Relaxed structures: P41212 SiO2(001) on R-3m AgScO2(01-12)

4 cells of SiO2(001) on 5 of AgScO2(01-12), with [110] along [20-2-1]; the film is strained by +3.1% and +2.1% in the plane and −1.2% along its normal. The learned potential PET-MAD placed the film on the substrate, for up to three pairs of terminations. DFT then relaxed up to 6 Å on each side of the interface, with the rest of the substrate held and the rest of the film rigid, and the same atoms of each slab alone.

The interface (35 Ag, 158 O, 35 Sc and 44 Si atoms), relaxed in r2SCAN+rVV10:
272
Lattice="3.1994 6.4604 0 -12.7975 6.4604 0 0 0 50.4" pbc="T T F"
O -6.4 3.623 7.165
O -3.201 3.623 7.165
O -0.001 3.623 7.165
O -9.599 10.083 7.165
O -6.4 10.083 7.165
Ag -3.2 1.649 7.745
Ag -0.001 1.649 7.745
Ag -9.599 8.11 7.745
Ag -6.4 8.11 7.745
Ag -3.2 8.11 7.745
Sc -7.997 4.682 7.755
Sc -4.798 4.682 7.755
Sc -1.598 4.682 7.755
Sc 1.601 4.682 7.755
Sc -7.997 11.142 7.755
O -9.598 6.079 8.191
O -6.399 6.079 8.191
O -3.199 6.079 8.191
O 0 6.079 8.191
O -9.598 12.54 8.191
O -7.998 4.469 9.769
O -4.799 4.469 9.769
O -1.599 4.469 9.769
O 1.6 4.469 9.769
O -7.998 10.929 9.769
Sc -9.598 5.757 10.275
Sc -6.399 5.757 10.275
Sc -3.2 5.757 10.275
Sc 0 5.757 10.275
Sc -9.598 12.217 10.275
Ag -4.798 2.486 10.351
Ag -1.599 2.486 10.351
Ag -11.197 8.947 10.351
Ag -7.998 8.947 10.351
Ag -4.798 8.947 10.351
O -11.197 6.96 10.886
O -7.997 6.96 10.886
O -4.798 6.96 10.886
O -1.599 6.96 10.886
O 1.601 6.96 10.886
O -9.598 5.272 12.345
O -6.399 5.272 12.345
O -3.199 5.272 12.345
O 0 5.272 12.345
O -9.598 11.732 12.345
Ag -6.399 3.292 12.936
Ag -3.199 3.292 12.936
Ag 0 3.292 12.936
Sc -11.198 6.522 12.936
Sc -7.999 6.522 12.936
Sc -4.799 6.522 12.936
Sc -1.6 6.522 12.936
Sc 1.6 6.522 12.936
Ag -9.598 9.752 12.936
Ag -6.399 9.752 12.936
O 0 1.311 13.527
O -9.598 7.772 13.527
O -6.399 7.772 13.527
O -3.199 7.772 13.527
O 0 7.772 13.527
O -11.198 6.064 15
O -7.999 6.064 15
O -4.799 6.064 15
O -1.6 6.064 15
O 1.6 6.064 15
Sc 0 0.854 15.591
Ag -7.999 4.084 15.591
Ag -4.799 4.084 15.591
Ag -1.6 4.084 15.591
Ag 1.6 4.084 15.591
Sc -9.598 7.314 15.591
Sc -6.399 7.314 15.591
Sc -3.199 7.314 15.591
Sc 0 7.314 15.591
Ag -7.999 10.544 15.591
O -1.6 2.103 16.182
O -11.198 8.564 16.182
O -7.999 8.564 16.182
O -4.799 8.564 16.182
O -1.6 8.564 16.182
O 0 0.396 17.655
O -9.598 6.856 17.655
O -6.399 6.856 17.655
O -3.199 6.856 17.655
O 0 6.856 17.655
Sc -1.6 1.646 18.246
Ag -9.598 4.876 18.246
Ag -6.399 4.876 18.246
Ag -3.199 4.876 18.246
Ag 0 4.876 18.246
Sc -11.198 8.106 18.246
Sc -7.999 8.106 18.246
Sc -4.799 8.106 18.246
Sc -1.6 8.106 18.246
Ag -9.598 11.336 18.246
O -3.199 2.896 18.837
O 0 2.896 18.837
O -9.598 9.356 18.837
O -6.399 9.356 18.837
O -3.199 9.356 18.837
O -1.588 1.165 20.291
O -11.241 7.595 20.251
O -7.965 7.624 20.292
O -1.605 7.727 20.345
O -4.745 7.686 20.351
Sc -0.013 2.439 20.755
Ag -8.06 12.067 20.811
Sc -3.183 2.498 20.912
Ag 1.597 5.564 20.884
Ag -7.964 5.686 20.93
Ag -1.539 5.734 20.857
Sc -9.644 8.795 20.877
Sc -6.342 8.917 20.892
Ag -4.71 5.673 20.967
Sc -3.176 8.975 21.032
O -8.003 10.054 21.279
O -1.482 3.735 21.396
O 1.509 3.49 21.526
O -4.755 3.675 21.616
O -4.787 10.233 21.638
O -2.882 2.171 22.885
O -9.666 8.36 22.919
O -6.362 8.659 22.992
O -9.54 11.222 23.087
Ag 0.199 6.582 23.189
O -3.267 8.627 23.172
Ag -6.187 6.651 23.323
Sc -8.134 9.717 23.294
Ag -0.031 0.261 23.468
Sc -1.525 3.657 23.463
Ag -3.158 6.559 23.626
Sc -10.974 10.006 23.634
O 0.198 4.629 23.745
Ag -9.871 6.4 23.694
Sc -4.572 3.128 23.78
Sc -4.809 9.862 23.768
O -3.126 4.534 24.104
O -6.074 4.755 24.13
O -0.088 2.159 24.379
O -6.828 10.83 24.504
O -1.048 7.869 24.925
O -9.034 9.714 25.214
O -7.779 4.029 25.761
Si -6.379 4.772 25.768
Si -7.623 10.172 25.841
Si -0.323 1.804 25.971
O -1.86 1.348 26.207
O -5.196 3.729 26.249
Si -0.254 7.334 26.191
O -6.814 8.811 26.245
O -0.339 5.72 26.364
O -12.081 7.077 26.369
O -6.209 6.238 26.515
O 0.081 3.146 26.779
O -7.705 11.234 27.038
Si -6.359 7.681 27.304
Si 0.068 4.614 27.462
Si -11.284 6.255 27.532
O -1.012 7.939 27.494
Si -4.712 3.003 27.626
O -9.919 7.003 27.921
O -3.386 3.823 28.014
O 1.532 5.036 28.011
O -4.965 8.177 27.983
O -7.448 7.575 28.5
O -5.916 3.015 28.687
O -0.94 4.547 28.719
O -9.016 12.604 28.836
Si -8.93 7.434 29.125
Si -2.442 4.264 29.227
Si 2.267 5.78 29.248
Si -4.191 8.993 29.163
O -3.079 5.647 29.72
O 1.563 7.172 29.664
O -9.492 8.847 29.694
O -4.888 10.365 29.662
O -8.87 6.342 30.323
O -2.432 3.136 30.386
O -4.069 7.982 30.42
O 2.292 4.758 30.488
Si -2.186 1.62 30.892
Si -8.584 4.85 30.892
Si -3.785 6.465 30.892
Si -10.184 9.695 30.892
O 1.223 2.558 31.357
O -5.176 5.788 31.357
O -0.377 7.403 31.357
O -6.775 10.633 31.357
O -1.143 1.655 32.125
O -7.542 4.886 32.125
O -2.743 6.501 32.125
O -9.141 9.731 32.125
Si 0.376 1.951 32.591
Si -6.023 5.181 32.591
Si -1.224 6.797 32.591
Si -7.623 10.027 32.591
O -5.354 3.788 33.064
O -0.555 5.403 33.064
O -11.753 7.018 33.064
O -6.954 8.633 33.064
O 0.358 3.017 33.804
O -6.041 6.248 33.804
O -1.242 7.863 33.804
O -7.641 11.093 33.804
Si -4.741 2.918 34.28
Si 0.059 4.533 34.28
Si -11.139 6.148 34.28
Si -6.34 7.763 34.28
O -3.35 3.594 34.746
O 1.449 5.209 34.746
O -9.749 6.824 34.746
O -4.95 8.439 34.746
O -0.983 4.495 35.514
O -7.382 7.725 35.514
O -2.583 9.341 35.514
O -8.982 12.571 35.514
Si -2.503 4.202 35.979
Si 2.297 5.817 35.979
Si -8.901 7.432 35.979
Si -4.102 9.047 35.979
O -3.17 5.596 36.45
O 1.63 7.212 36.45
O -9.568 8.827 36.45
O -4.769 10.442 36.45
O -2.487 3.136 37.194
O 2.312 4.751 37.194
O -8.886 6.366 37.194
O -4.087 7.981 37.194
Si -2.186 1.62 37.666
Si -8.584 4.85 37.666
Si -3.785 6.465 37.666
Si -10.184 9.695 37.666
O 1.223 2.558 38.131
O -5.176 5.788 38.131
O -0.377 7.403 38.131
O -6.775 10.633 38.131
O -1.145 1.647 38.904
O -7.543 4.877 38.904
O -2.744 6.492 38.904
O -9.143 9.722 38.904
Si 0.367 1.979 39.37
Si -6.031 5.209 39.37
Si -1.232 6.824 39.37
Si -7.631 10.054 39.37
O -5.346 3.835 39.873
O -0.547 5.45 39.873
O -11.745 7.066 39.873
O -6.946 8.681 39.873
O 0.312 3.048 40.575
O -6.087 6.278 40.575
O -1.287 7.893 40.575
O -7.686 11.123 40.575
Si -4.784 2.928 41.088
Si 0.015 4.543 41.088
Si -11.183 6.158 41.088
Si -6.384 7.773 41.088
O -3.383 3.543 41.611
O 1.417 5.158 41.611
O -9.781 6.773 41.611
O -4.982 8.388 41.611
O -1.089 4.539 42.272
O -7.488 7.769 42.272
O -2.688 9.384 42.272
O -9.087 12.614 42.272
Si -2.671 4.694 42.47
Si 2.128 6.309 42.47
Si -9.07 7.925 42.47
Si -4.271 9.54 42.47
O -1.775 0.955 43.224
O -8.174 4.185 43.224
O -3.375 5.801 43.224
O -9.773 9.031 43.224

The strained slab of P41212 SiO2(001) alone (88 O and 44 Si atoms), relaxed in r2SCAN+rVV10:
132
Lattice="3.1994 6.4604 0 -12.7975 6.4604 0 0 0 33.6" pbc="T T F"
O -1.831 1.581 8.194
O -8.24 4.802 8.19
Si -0.706 1.971 9.364
O -0.12 3.477 9.392
O -5.845 4.2 9.431
Si -7.117 5.191 9.361
O -0.213 6.112 9.433
O -6.534 6.699 9.395
O -12.236 7.436 9.434
Si 0.236 7.663 9.362
O -1.138 8.508 9.402
O -6.627 9.332 9.426
Si -6.174 10.882 9.357
O -7.546 11.732 9.401
Si -4.958 3.208 10.358
Si -0.049 4.786 10.357
Si -11.354 6.437 10.358
Si -6.454 8.011 10.355
O -1.86 1.666 10.524
O -8.269 4.879 10.52
O -3.683 3.918 11.023
O -10.073 7.14 11.018
O 1.347 4.974 11.138
O -5.055 8.207 11.129
O -1.181 4.581 11.474
O -7.577 7.81 11.483
O -2.688 9.122 11.556
O -9.083 12.357 11.559
Si -2.589 4.224 12.163
Si -8.988 7.453 12.165
Si -4.141 8.945 12.249
Si 2.263 5.716 12.253
O -3.083 5.604 12.812
O -9.488 8.834 12.809
O 1.702 7.091 12.863
O -4.696 10.321 12.864
O -2.42 3.07 13.298
O -8.82 6.301 13.301
O -4.004 7.968 13.515
O -10.397 11.201 13.521
Si -2.135 1.622 13.982
Si -8.534 4.852 13.982
Si -3.735 6.467 13.982
Si -10.134 9.697 13.982
O -5.125 5.79 14.447
O -0.326 7.405 14.447
O -11.524 9.02 14.447
O -6.725 10.635 14.447
O -1.093 1.657 15.215
O -7.491 4.888 15.215
O -2.692 6.503 15.215
O -9.091 9.733 15.215
Si 0.426 1.953 15.681
Si -5.973 5.183 15.681
Si -1.174 6.798 15.681
Si -7.572 10.029 15.681
O -5.304 3.79 16.154
O -0.505 5.405 16.154
O -11.703 7.02 16.154
O -6.904 8.635 16.154
O 0.408 3.019 16.894
O -5.991 6.25 16.894
O -1.191 7.865 16.894
O -7.59 11.095 16.894
Si -4.69 2.92 17.37
Si 0.109 4.535 17.37
Si -11.089 6.15 17.37
Si -6.29 7.765 17.37
O -3.3 3.596 17.836
O 1.499 5.211 17.836
O -9.699 6.826 17.836
O -4.9 8.441 17.836
O -0.933 4.497 18.604
O -7.332 7.727 18.604
O -2.533 9.342 18.604
O -8.932 12.573 18.604
Si -2.452 4.204 19.069
Si 2.347 5.819 19.069
Si -8.851 7.434 19.069
Si -4.052 9.049 19.069
O -3.119 5.598 19.54
O 1.68 7.213 19.54
O -9.518 8.829 19.54
O -4.719 10.444 19.54
O -2.437 3.138 20.284
O -8.835 6.368 20.284
O -4.036 7.983 20.284
O -10.435 11.213 20.284
Si -2.135 1.622 20.756
Si -8.534 4.852 20.756
Si -3.735 6.467 20.756
Si -10.134 9.697 20.756
O -5.125 5.79 21.221
O -0.326 7.405 21.221
O -11.524 9.02 21.221
O -6.725 10.635 21.221
O -1.094 1.649 21.994
O -7.493 4.879 21.994
O -2.694 6.494 21.994
O -9.093 9.724 21.994
Si 0.418 1.981 22.46
Si -5.981 5.211 22.46
Si -1.182 6.826 22.46
Si -7.581 10.056 22.46
O -5.296 3.837 22.963
O -0.497 5.452 22.963
O -11.695 7.067 22.963
O -6.896 8.683 22.963
O 0.363 3.05 23.665
O -6.036 6.28 23.665
O -1.237 7.895 23.665
O -7.636 11.125 23.665
Si -4.734 2.929 24.178
Si 0.065 4.544 24.178
Si -11.132 6.16 24.178
Si -6.333 7.775 24.178
O -3.332 3.545 24.701
O 1.467 5.16 24.701
O -9.731 6.775 24.701
O -4.932 8.39 24.701
O -1.039 4.541 25.361
O -7.437 7.771 25.361
O -2.638 9.386 25.361
O -9.037 12.616 25.361
Si -2.621 4.696 25.56
Si 2.178 6.311 25.56
Si -9.02 7.927 25.56
Si -4.221 9.542 25.56
O -1.725 0.957 26.314
O -8.123 4.187 26.314
O -3.324 5.802 26.314
O -9.723 9.033 26.314

The interface (35 Ag, 158 O, 35 Sc and 44 Si atoms), relaxed in r2SCAN+rVV10:
272
Lattice="3.1994 6.4604 0 -12.7975 6.4604 0 0 0 50.4" pbc="T T F"
O -6.4 3.623 6.927
O -3.201 3.623 6.927
O -0.001 3.623 6.927
O -9.599 10.083 6.927
O -6.4 10.083 6.927
Ag -3.2 1.649 7.507
Ag -0.001 1.649 7.507
Sc -7.997 4.682 7.517
Sc -4.798 4.682 7.517
Sc -1.598 4.682 7.517
Sc 1.601 4.682 7.517
Ag -9.599 8.11 7.507
Ag -6.4 8.11 7.507
Ag -3.2 8.11 7.507
Sc -7.997 11.142 7.517
O -9.598 6.079 7.952
O -6.399 6.079 7.952
O -3.199 6.079 7.952
O 0 6.079 7.952
O -9.598 12.54 7.952
O -7.998 4.469 9.531
O -4.799 4.469 9.531
O -1.599 4.469 9.531
O 1.6 4.469 9.531
O -7.998 10.929 9.531
Sc -9.598 5.757 10.036
Sc -6.399 5.757 10.036
Sc -3.2 5.757 10.036
Sc 0 5.757 10.036
Sc -9.598 12.217 10.036
Ag -4.798 2.486 10.113
Ag -1.599 2.486 10.113
Ag -11.197 8.947 10.113
Ag -7.998 8.947 10.113
Ag -4.798 8.947 10.113
O -11.197 6.96 10.648
O -7.997 6.96 10.648
O -4.798 6.96 10.648
O -1.599 6.96 10.648
O 1.601 6.96 10.648
O -9.598 5.272 12.107
O -6.399 5.272 12.107
O -3.199 5.272 12.107
O 0 5.272 12.107
O -9.598 11.732 12.107
Ag -6.399 3.292 12.698
Ag -3.199 3.292 12.698
Ag 0 3.292 12.698
Sc -11.198 6.522 12.698
Sc -7.999 6.522 12.698
Sc -4.799 6.522 12.698
Sc -1.6 6.522 12.698
Sc 1.6 6.522 12.698
Ag -9.598 9.752 12.698
Ag -6.399 9.752 12.698
O 0 1.311 13.289
O -9.598 7.772 13.289
O -6.399 7.772 13.289
O -3.199 7.772 13.289
O 0 7.772 13.289
O -11.198 6.064 14.762
O -7.999 6.064 14.762
O -4.799 6.064 14.762
O -1.6 6.064 14.762
O 1.6 6.064 14.762
Sc 0 0.854 15.353
Ag -7.999 4.084 15.353
Ag -4.799 4.084 15.353
Ag -1.6 4.084 15.353
Ag 1.6 4.084 15.353
Sc -9.598 7.314 15.353
Sc -6.399 7.314 15.353
Sc -3.199 7.314 15.353
Sc 0 7.314 15.353
Ag -7.999 10.544 15.353
O -1.6 2.103 15.944
O -11.198 8.564 15.944
O -7.999 8.564 15.944
O -4.799 8.564 15.944
O -1.6 8.564 15.944
O 0 0.396 17.417
O -9.598 6.856 17.417
O -6.399 6.856 17.417
O -3.199 6.856 17.417
O 0 6.856 17.417
Sc -1.6 1.646 18.008
Ag -9.598 4.876 18.008
Ag -6.399 4.876 18.008
Ag -3.199 4.876 18.008
Ag 0 4.876 18.008
Sc -11.198 8.106 18.008
Sc -7.999 8.106 18.008
Sc -4.799 8.106 18.008
Sc -1.6 8.106 18.008
Ag -9.598 11.336 18.008
O -3.199 2.896 18.599
O 0 2.896 18.599
O -9.598 9.356 18.599
O -6.399 9.356 18.599
O -3.199 9.356 18.599
O -1.635 1.153 20.038
O -11.185 7.575 20.042
O -7.971 7.681 20.065
O -4.789 7.691 20.069
O -1.62 7.66 20.086
Ag -4.77 5.681 20.539
Sc -0.003 2.393 20.61
Ag 1.6 5.61 20.629
Ag -7.996 5.705 20.593
Ag -1.59 5.656 20.603
Sc -3.177 2.415 20.674
Sc -9.612 8.834 20.721
Sc -3.203 8.887 20.656
Sc -6.417 8.967 20.658
Ag -8.032 12.058 20.76
O 1.62 3.611 21.229
O -4.806 3.707 21.181
O -1.614 3.671 21.172
O -4.768 10.206 21.197
O -8.039 10.055 21.432
O -0.044 1.849 22.523
O -6.202 8.494 22.653
O -3.209 2.201 22.812
O -9.705 8.385 22.797
Ag -6.238 6.442 22.917
O -3.182 8.56 22.87
Ag 0.053 6.638 23.011
Sc -4.761 3.567 23.195
Sc -4.822 10.003 23.224
Sc 1.404 3.136 23.257
Sc -1.53 3.447 23.266
O 0.081 4.67 23.261
Ag -9.781 6.323 23.342
Ag 3.102 6.307 23.251
Ag -3.213 6.668 23.533
Sc -7.896 9.319 23.484
O -6.379 4.571 23.728
O -3.152 4.673 23.836
O -6.553 10.766 23.924
O -9.806 10.754 24.343
O -7.685 7.482 24.711
O -0.192 2.699 24.789
Si -3.878 7.484 25.839
Si -9.969 10.938 25.95
Si -7.038 6.786 25.98
O -5.357 6.922 26.02
O -3.752 9.086 26.061
Si -0.121 3.369 26.219
O -1.242 4.546 26.409
O -7.337 5.216 26.352
O -9.748 12.507 26.38
O 1.363 3.997 26.487
O -2.668 6.775 26.611
O -8.825 9.983 26.629
Si -7.183 3.849 27.184
O -0.528 2.198 27.263
O -7.59 7.602 27.263
Si -2.151 5.426 27.392
Si -0.584 0.619 27.566
Si -8.586 8.787 27.697
O -3.506 4.711 27.874
O 1.12 6.663 28.005
O -10.066 8.21 28.027
O -5.332 9.878 27.973
O -5.964 3.963 28.26
O -1.271 5.838 28.682
O -12.373 6.953 28.817
Si -4.562 4.295 29.023
O -7.764 9.343 28.982
Si 0.255 6.008 29.196
Si -10.922 7.529 29.215
Si -6.155 9.294 29.256
O -10.169 6.169 29.621
O -3.99 2.931 29.681
O 0.879 4.586 29.657
O -5.533 7.859 29.678
O -4.683 5.456 30.172
O 0.233 7.025 30.445
O -11.036 8.63 30.397
O -6.015 10.278 30.516
Si -3.285 2.084 30.865
Si 1.514 3.699 30.865
Si -9.684 5.315 30.865
Si -4.885 6.93 30.865
O -1.894 2.762 31.33
O -8.293 5.992 31.33
O -3.494 7.607 31.33
O -9.893 10.837 31.33
O 0.472 3.664 32.099
O -5.927 6.894 32.099
O -1.128 8.509 32.099
O -7.527 11.739 32.099
Si -1.047 3.368 32.564
Si -7.446 6.598 32.564
Si -2.647 8.213 32.564
Si -9.046 11.444 32.564
O -1.716 4.761 33.038
O 3.083 6.377 33.038
O -8.115 7.992 33.038
O -3.316 9.607 33.038
O -1.029 2.302 33.778
O -7.428 5.532 33.778
O -2.629 7.147 33.778
O -9.028 10.377 33.778
Si -0.73 0.787 34.253
Si -7.129 4.017 34.253
Si -2.329 5.632 34.253
Si -8.728 8.862 34.253
O -3.72 4.956 34.72
O 1.079 6.571 34.72
O -10.119 8.186 34.72
O -5.319 9.801 34.72
O 0.312 0.824 35.488
O -6.086 4.054 35.488
O -1.287 5.67 35.488
O -7.686 8.9 35.488
Si -4.567 4.348 35.953
Si 0.232 5.963 35.953
Si -10.966 7.578 35.953
Si -6.167 9.193 35.953
O -3.901 2.953 36.424
O 0.899 4.568 36.424
O -10.299 6.183 36.424
O -5.5 7.799 36.424
O -4.583 5.414 37.167
O 0.216 7.029 37.167
O -10.982 8.644 37.167
O -6.183 10.259 37.167
Si -3.285 2.084 37.64
Si 1.514 3.699 37.64
Si -9.684 5.315 37.64
Si -4.885 6.93 37.64
O -1.894 2.762 38.105
O -8.293 5.992 38.105
O -3.494 7.607 38.105
O -9.893 10.837 38.105
O 0.478 3.645 38.88
O -5.92 6.876 38.88
O -1.121 8.491 38.88
O -7.52 11.721 38.88
Si -1.034 3.324 39.349
Si -7.433 6.554 39.349
Si -2.634 8.169 39.349
Si -9.032 11.399 39.349
O -1.692 4.689 39.892
O 3.107 6.304 39.892
O -8.091 7.92 39.892
O -3.292 9.535 39.892
O -1.01 2.228 40.53
O -7.409 5.458 40.53
O -2.609 7.073 40.53
O -9.008 10.303 40.53
Si -0.673 0.75 41.086
Si -7.072 3.98 41.086
Si -2.273 5.595 41.086
Si -8.672 8.826 41.086
O -3.616 4.885 41.639
O 1.183 6.5 41.639
O -10.015 8.116 41.639
O -5.215 9.731 41.639
O 0.408 0.921 42.278
O -5.99 4.151 42.278
O -1.191 5.766 42.278
O -7.59 8.996 42.278
Si -4.868 5.258 42.581
Si -0.069 6.873 42.581
Si -11.267 8.488 42.581
Si -6.468 10.103 42.581
O 1.416 3.259 43.448
O -4.982 6.489 43.448
O -0.183 8.104 43.448
O -6.582 11.334 43.448

The strained slab of P41212 SiO2(001) alone (88 O and 44 Si atoms), relaxed in r2SCAN+rVV10:
132
Lattice="3.1994 6.4604 0 -12.7975 6.4604 0 0 0 32" pbc="T T F"
O 1.214 3.749 6.822
O -5.18 6.969 6.82
O -0.489 1.85 8.025
Si 0.096 3.356 7.998
O -6.895 5.073 8.011
O -2.68 6.504 8.038
Si -6.311 6.58 7.984
Si -4.055 7.35 7.994
O -7.582 7.573 8.05
O -9.073 9.735 8.018
Si -10.445 10.586 7.984
O -1.172 4.351 8.076
O 2.806 5.676 8.056
O -3.606 8.901 8.064
Si -0.564 0.537 8.985
Si -6.969 3.769 8.982
Si -2.06 5.346 8.997
Si -8.46 8.572 8.976
O 1.255 3.663 9.152
O -5.165 6.889 9.15
O -9.739 7.873 9.645
O -3.335 4.638 9.661
O 1.237 6.803 9.762
O -5.164 10.045 9.767
O -5.838 3.979 10.101
O -12.236 7.201 10.109
O -1.134 5.898 10.194
O -7.527 9.114 10.172
Si -4.433 4.332 10.797
Si -10.826 7.565 10.792
Si 0.321 6.071 10.883
Si -6.082 9.3 10.878
O -3.944 2.95 11.446
O -10.328 6.188 11.443
O 0.872 4.693 11.495
O -5.52 7.927 11.494
O -4.605 5.486 11.931
O -10.998 8.718 11.927
O 0.188 7.05 12.149
O -6.23 10.278 12.144
Si -3.287 2.089 12.614
Si 1.512 3.704 12.614
Si -9.685 5.32 12.614
Si -4.886 6.935 12.614
O -1.896 2.767 13.079
O -8.295 5.997 13.079
O -3.496 7.612 13.079
O -9.894 10.842 13.079
O 0.47 3.669 13.847
O -5.929 6.899 13.847
O -1.13 8.514 13.847
O -7.529 11.744 13.847
Si -1.049 3.373 14.313
Si -7.448 6.603 14.313
Si -2.648 8.218 14.313
Si -9.047 11.448 14.313
O -1.718 4.766 14.787
O 3.082 6.381 14.787
O -8.116 7.997 14.787
O -3.317 9.612 14.787
O -1.031 2.307 15.527
O -7.43 5.537 15.527
O -2.631 7.152 15.527
O -9.029 10.382 15.527
Si -0.731 0.792 16.002
Si -7.13 4.022 16.002
Si -2.331 5.637 16.002
Si -8.73 8.867 16.002
O -3.722 4.961 16.469
O 1.078 6.576 16.469
O -10.12 8.191 16.469
O -5.321 9.806 16.469
O 0.31 0.829 17.236
O -6.088 4.059 17.236
O -1.289 5.674 17.236
O -7.688 8.905 17.236
Si -4.569 4.353 17.701
Si 0.23 5.968 17.701
Si -10.968 7.583 17.701
Si -6.169 9.198 17.701
O -3.902 2.958 18.173
O 0.897 4.573 18.173
O -10.301 6.188 18.173
O -5.502 7.803 18.173
O -4.585 5.418 18.916
O 0.214 7.034 18.916
O -10.984 8.649 18.916
O -6.185 10.264 18.916
Si -3.287 2.089 19.388
Si 1.512 3.704 19.388
Si -9.685 5.32 19.388
Si -4.886 6.935 19.388
O -1.896 2.767 19.854
O -8.295 5.997 19.854
O -3.496 7.612 19.854
O -9.894 10.842 19.854
O 0.477 3.65 20.628
O -5.922 6.881 20.628
O -1.123 8.496 20.628
O -7.522 11.726 20.628
Si -1.036 3.329 21.098
Si -7.434 6.559 21.098
Si -2.635 8.174 21.098
Si -9.034 11.404 21.098
O -1.694 4.694 21.641
O 3.105 6.309 21.641
O -8.092 7.924 21.641
O -3.293 9.54 21.641
O -1.011 2.233 22.279
O -7.41 5.463 22.279
O -2.611 7.078 22.279
O -9.01 10.308 22.279
Si -0.675 0.755 22.834
Si -7.074 3.985 22.834
Si -2.275 5.6 22.834
Si -8.673 8.831 22.834
O -3.618 4.89 23.388
O 1.182 6.505 23.388
O -10.016 8.12 23.388
O -5.217 9.736 23.388
O 0.407 0.926 24.026
O -5.992 4.156 24.026
O -1.193 5.771 24.026
O -7.592 9.001 24.026
Si -4.87 5.263 24.33
Si -0.071 6.878 24.33
Si -11.269 8.493 24.33
Si -6.469 10.108 24.33
O 1.415 3.263 25.197
O -4.984 6.494 25.197
O -0.185 8.109 25.197
O -6.584 11.339 25.197
